Relaxed structures from a DFT study of these cases:
- the etch step (*O)(*Si)(*SiH)SiH + F2(g) → (*O)(*Si)SiHF + *SiHF (F2 breaking the Si-Si dimer bond; O inserted in one of its back bonds) on Si(100)-(2×1), with one H on each dimer atom
- the etch step F2(g) → F (on a further Si and a further Si) + F (on the site's own Si), with the surface's Si-Si and Si-Si parted (the first reaction of F2 near the Si-Si dimer bond of (*O)(*Si)(*SiH)SiH; O inserted in one of its back bonds) on Si(100)-(2×1), with one H on each dimer atom

They can include metastable forms and reference structures, such as a clean host or a free molecule. Learned potentials proposed many of the starting structures, and made any amorphous part.

A slab (F2H24OSi56), relaxed in r2SCAN+rVV10 with the first 32 atoms held:
83
Lattice="10.8715 0 0 0 10.8715 0 0 0 22.5" pbc="T T F"
H 0.806 0.806 6.005
H 6.239 0.804 6
H 1.912 1.912 6.005
H 7.35 1.914 6
H 3.524 3.524 6.005
H 8.957 3.522 6
H 4.63 4.63 6.005
H 10.068 4.632 6
H 0.804 6.239 6
H 6.242 6.242 6.005
H 7.348 7.348 6.005
H 1.914 7.35 6
H 3.522 8.957 6
H 8.959 8.959 6.005
H 4.632 10.068 6
H 10.066 10.066 6.005
Si 0 0 6.928
Si 5.436 0 6.928
Si 2.718 2.718 6.928
Si 8.154 2.718 6.928
Si 0 5.436 6.928
Si 5.436 5.436 6.928
Si 2.718 8.154 6.928
Si 8.154 8.154 6.928
Si 4.077 1.359 8.287
Si 9.513 1.359 8.287
Si 1.359 4.077 8.287
Si 6.795 4.077 8.287
Si 4.077 6.795 8.287
Si 9.513 6.795 8.287
Si 1.359 9.513 8.287
Si 6.795 9.513 8.287
Si 2.729 0.004 9.64
Si 8.131 0.022 9.639
Si 5.455 2.698 9.644
Si 10.863 2.737 9.645
Si 8.162 5.418 9.648
Si 2.694 5.458 9.646
Si 0.032 8.119 9.64
Si 5.42 8.158 9.643
Si 4.069 4.074 10.927
Si 9.516 9.501 10.897
Si 1.376 1.389 10.964
Si 6.765 6.764 10.963
Si 4.075 9.524 11.027
Si 6.793 1.363 11.074
Si 9.52 4.078 11.055
Si 1.363 6.786 11.093
Si 8.158 8.147 12.22
Si -0.001 10.859 12.215
Si 2.743 2.766 12.314
Si 5.396 5.385 12.307
Si 2.73 8.197 12.437
Si 5.426 10.85 12.441
Si 8.172 2.725 12.452
Si 10.856 5.42 12.486
Si 9.558 1.245 13.686
Si 4.009 1.38 13.726
Si 6.757 4.126 13.747
Si 4.198 6.844 13.702
Si 9.43 6.868 13.72
Si 6.891 9.457 13.688
Si 1.276 9.58 13.708
Si 1.315 3.935 13.791
Si 0.437 2.109 14.949
Si 5.997 7.706 14.928
Si 10.351 8.666 14.929
Si 8.651 10.359 14.919
Si 2.2 0.471 14.953
Si 5.496 2.624 15.044
O 2.09 4.708 15.027
Si 7.65 5.953 14.958
Si 2.861 6.073 15.432
H 6.444 1.684 15.712
H 1.871 7.12 15.784
F 4.701 3.385 16.213
H 2.574 0.074 16.341
H 0.053 2.509 16.333
H 5.589 8.091 16.31
H 10.707 8.318 16.334
H 8.276 10.744 16.311
H 8.033 5.599 16.355
F 3.69 5.824 16.765

A slab (H24OSi56), relaxed in r2SCAN+rVV10 with the first 32 atoms held:
81
Lattice="10.8715 0 0 0 10.8715 0 0 0 27.5" pbc="T T F"
H 0.806 0.806 6.005
H 6.239 0.804 6
H 1.912 1.912 6.005
H 7.35 1.914 6
H 3.524 3.524 6.005
H 8.957 3.522 6
H 4.63 4.63 6.005
H 10.068 4.632 6
H 0.804 6.239 6
H 6.242 6.242 6.005
H 7.348 7.348 6.005
H 1.914 7.35 6
H 3.522 8.957 6
H 8.959 8.959 6.005
H 4.632 10.068 6
H 10.066 10.066 6.005
Si 0 0 6.928
Si 5.436 0 6.928
Si 2.718 2.718 6.928
Si 8.154 2.718 6.928
Si 0 5.436 6.928
Si 5.436 5.436 6.928
Si 2.718 8.154 6.928
Si 8.154 8.154 6.928
Si 4.077 1.359 8.287
Si 9.513 1.359 8.287
Si 1.359 4.077 8.287
Si 6.795 4.077 8.287
Si 4.077 6.795 8.287
Si 9.513 6.795 8.287
Si 1.359 9.513 8.287
Si 6.795 9.513 8.287
Si 8.128 0.024 9.642
Si 5.45 2.698 9.645
Si 10.857 2.736 9.641
Si 8.173 5.414 9.629
Si 2.698 5.457 9.645
Si 0.032 8.12 9.641
Si 5.409 8.181 9.646
Si 2.736 10.859 9.657
Si 4.079 4.086 10.93
Si 6.802 6.797 10.906
Si 9.522 9.508 10.897
Si 1.371 1.386 10.95
Si 6.778 1.353 11.079
Si 9.499 4.065 11.052
Si 1.362 6.779 11.092
Si 4.069 9.512 11.096
Si 5.467 5.429 12.227
Si 8.155 8.164 12.217
Si 0.013 10.851 12.217
Si 2.715 2.775 12.294
Si 5.415 0.016 12.503
Si 8.158 2.702 12.458
Si 10.831 5.424 12.457
Si 2.724 8.134 12.501
Si 9.54 1.212 13.681
Si 6.763 4.149 13.711
Si 4.232 6.738 13.716
Si 9.439 6.882 13.702
Si 6.874 9.443 13.709
Si 1.292 9.582 13.726
Si 3.994 1.473 13.768
Si 1.253 3.932 13.76
Si 0.399 2.108 14.937
Si 7.68 5.944 14.934
Si 5.998 7.662 14.931
Si 10.37 8.654 14.938
Si 8.647 10.333 14.937
Si 2.191 0.506 14.956
Si 5.041 3.206 14.996
O 1.996 4.739 15
Si 3.579 5.099 15.26
H 0.015 2.53 16.316
H 5.535 2.735 16.326
H 8.065 5.564 16.325
H 5.593 8.028 16.321
H 10.741 8.263 16.329
H 8.276 10.745 16.323
H 2.553 0.122 16.353
H 3.69 5.605 16.656

A slab (F2H24OSi56), relaxed in r2SCAN+rVV10 with the first 32 atoms held:
83
Lattice="10.8715 0 0 0 10.8715 0 0 0 27.5" pbc="T T F"
H 0.806 0.806 6.006
H 6.239 0.804 6
H 1.912 1.912 6.006
H 7.35 1.914 6
H 3.524 3.524 6.006
H 8.957 3.522 6
H 4.63 4.63 6.006
H 10.068 4.632 6
H 0.804 6.239 6
H 6.242 6.242 6.006
H 7.348 7.348 6.006
H 1.914 7.35 6
H 3.522 8.957 6
H 8.959 8.959 6.006
H 4.632 10.068 6
H 10.066 10.066 6.006
Si 0 0 6.928
Si 5.436 0 6.928
Si 2.718 2.718 6.928
Si 8.154 2.718 6.928
Si 0 5.436 6.928
Si 5.436 5.436 6.928
Si 2.718 8.154 6.928
Si 8.154 8.154 6.928
Si 4.077 1.359 8.287
Si 9.513 1.359 8.287
Si 1.359 4.077 8.287
Si 6.795 4.077 8.287
Si 4.077 6.795 8.287
Si 9.513 6.795 8.287
Si 1.359 9.513 8.287
Si 6.795 9.513 8.287
Si 2.729 0.003 9.642
Si 8.131 0.022 9.64
Si 5.455 2.698 9.643
Si 10.864 2.737 9.646
Si 8.165 5.418 9.647
Si 2.694 5.459 9.647
Si 0.031 8.12 9.64
Si 5.418 8.16 9.644
Si 4.069 4.073 10.925
Si 9.517 9.503 10.899
Si 1.376 1.388 10.965
Si 6.77 6.766 10.957
Si 4.069 9.519 11.034
Si 6.791 1.362 11.073
Si 9.523 4.081 11.056
Si 1.362 6.787 11.094
Si 8.157 8.148 12.221
Si 0.003 10.857 12.219
Si 2.741 2.769 12.314
Si 5.403 5.385 12.296
Si 8.175 2.724 12.445
Si 2.721 8.194 12.448
Si 5.421 10.852 12.441
Si 10.857 5.426 12.489
Si 9.556 1.246 13.682
Si 4.004 1.383 13.728
Si 6.763 4.126 13.738
Si 4.203 6.834 13.69
Si 9.433 6.876 13.723
Si 6.887 9.462 13.686
Si 1.269 9.578 13.722
Si 1.316 3.94 13.791
Si 0.433 2.113 14.944
Si 5.999 7.701 14.916
Si 10.342 8.671 14.945
Si 8.646 10.364 14.916
Si 2.195 0.474 14.957
Si 5.504 2.623 15.033
O 2.095 4.7 15.033
Si 7.655 5.952 14.952
Si 3.002 5.965 15.474
H 6.45 1.684 15.704
F 2.014 7.152 15.915
F 4.723 3.394 16.213
H 2.571 0.087 16.347
H 0.048 2.516 16.328
H 5.579 8.068 16.301
H 8.265 10.756 16.304
H 8.029 5.595 16.351
H 10.657 8.338 16.359
H 3.778 5.647 16.685

A slab (F2H24OSi56), relaxed in r2SCAN+rVV10 with the first 32 atoms held:
83
Lattice="10.8715 0 0 0 10.8715 0 0 0 27.5" pbc="T T F"
H 0.806 0.806 6.005
H 6.239 0.804 6
H 1.912 1.912 6.005
H 7.35 1.914 6
H 3.524 3.524 6.005
H 8.957 3.522 6
H 4.63 4.63 6.005
H 10.068 4.632 6
H 0.804 6.239 6
H 6.242 6.242 6.005
H 7.348 7.348 6.005
H 1.914 7.35 6
H 3.522 8.957 6
H 8.959 8.959 6.005
H 4.632 10.068 6
H 10.066 10.066 6.005
Si 0 0 6.928
Si 5.436 0 6.928
Si 2.718 2.718 6.928
Si 8.154 2.718 6.928
Si 0 5.436 6.928
Si 5.436 5.436 6.928
Si 2.718 8.154 6.928
Si 8.154 8.154 6.928
Si 4.077 1.359 8.287
Si 9.513 1.359 8.287
Si 1.359 4.077 8.287
Si 6.795 4.077 8.287
Si 4.077 6.795 8.287
Si 9.513 6.795 8.287
Si 1.359 9.513 8.287
Si 6.795 9.513 8.287
Si 2.73 0.004 9.642
Si 8.13 0.024 9.64
Si 5.456 2.697 9.644
Si 10.863 2.736 9.645
Si 8.163 5.417 9.648
Si 2.694 5.459 9.645
Si 0.03 8.121 9.639
Si 5.42 8.158 9.643
Si 4.069 4.074 10.924
Si 9.515 9.503 10.897
Si 1.375 1.388 10.964
Si 6.769 6.767 10.961
Si 4.079 9.525 11.03
Si 6.792 1.363 11.078
Si 9.516 4.073 11.056
Si 1.362 6.786 11.09
Si 8.157 8.15 12.223
Si 10.868 10.86 12.218
Si 2.741 2.77 12.312
Si 5.397 5.387 12.3
Si 2.728 8.198 12.432
Si 5.428 10.852 12.448
Si 8.171 2.723 12.459
Si 10.852 5.419 12.479
Si 9.555 1.24 13.695
Si 4.007 1.384 13.726
Si 6.754 4.129 13.747
Si 4.201 6.85 13.689
Si 9.432 6.866 13.716
Si 6.898 9.463 13.697
Si 1.277 9.577 13.706
Si 1.31 3.939 13.785
Si 2.197 0.471 14.946
Si 0.438 2.112 14.946
Si 5.998 7.708 14.924
Si 10.358 8.657 14.925
Si 8.66 10.353 14.938
O 2.079 4.724 15.019
Si 7.651 5.955 14.952
Si 5.431 2.689 15.051
Si 2.928 6.037 15.442
F 6.447 1.681 15.806
H 2.017 7.09 15.954
H 4.684 3.407 16.112
H 2.575 0.079 16.336
H 0.059 2.516 16.331
H 8.03 5.599 16.35
H 5.579 8.084 16.305
H 10.728 8.294 16.323
H 8.313 10.708 16.34
F 3.847 5.633 16.682

A slab (F2H24OSi56), relaxed in r2SCAN+rVV10 with the first 32 atoms held:
83
Lattice="10.8715 0 0 0 10.8715 0 0 0 27.5" pbc="T T F"
H 0.806 0.806 6.005
H 6.239 0.804 6
H 1.912 1.912 6.005
H 7.35 1.914 6
H 3.524 3.524 6.005
H 8.957 3.522 6
H 4.63 4.63 6.005
H 10.068 4.632 6
H 0.804 6.239 6
H 6.242 6.242 6.005
H 7.348 7.348 6.005
H 1.914 7.35 6
H 3.522 8.957 6
H 8.959 8.959 6.005
H 4.632 10.068 6
H 10.066 10.066 6.005
Si 0 0 6.928
Si 5.436 0 6.928
Si 2.718 2.718 6.928
Si 8.154 2.718 6.928
Si 0 5.436 6.928
Si 5.436 5.436 6.928
Si 2.718 8.154 6.928
Si 8.154 8.154 6.928
Si 4.077 1.359 8.287
Si 9.513 1.359 8.287
Si 1.359 4.077 8.287
Si 6.795 4.077 8.287
Si 4.077 6.795 8.287
Si 9.513 6.795 8.287
Si 1.359 9.513 8.287
Si 6.795 9.513 8.287
Si 2.729 0.004 9.64
Si 8.131 0.022 9.639
Si 5.455 2.698 9.644
Si 10.863 2.737 9.645
Si 8.162 5.418 9.648
Si 2.694 5.458 9.646
Si 0.032 8.119 9.64
Si 5.42 8.158 9.643
Si 4.069 4.074 10.927
Si 9.516 9.501 10.897
Si 1.376 1.389 10.964
Si 6.765 6.764 10.963
Si 4.075 9.524 11.027
Si 6.793 1.363 11.074
Si 9.52 4.078 11.055
Si 1.363 6.786 11.093
Si 8.158 8.147 12.22
Si -0.001 10.859 12.215
Si 2.743 2.766 12.314
Si 5.396 5.385 12.307
Si 2.73 8.197 12.437
Si 5.426 10.85 12.441
Si 8.172 2.725 12.452
Si 10.856 5.42 12.486
Si 9.558 1.245 13.686
Si 4.009 1.38 13.726
Si 6.757 4.126 13.747
Si 4.198 6.844 13.701
Si 9.43 6.868 13.72
Si 6.891 9.457 13.688
Si 1.276 9.58 13.708
Si 1.315 3.935 13.791
Si 0.437 2.109 14.949
Si 5.997 7.706 14.928
Si 10.351 8.666 14.929
Si 8.651 10.359 14.919
Si 2.2 0.471 14.953
Si 5.496 2.623 15.044
O 2.089 4.709 15.027
Si 7.65 5.953 14.958
Si 2.862 6.073 15.432
H 6.445 1.683 15.71
H 1.872 7.121 15.786
F 4.702 3.383 16.214
H 2.574 0.074 16.341
H 0.053 2.509 16.333
H 5.589 8.091 16.309
H 10.707 8.318 16.334
H 8.276 10.743 16.311
H 8.033 5.599 16.355
F 3.692 5.822 16.764
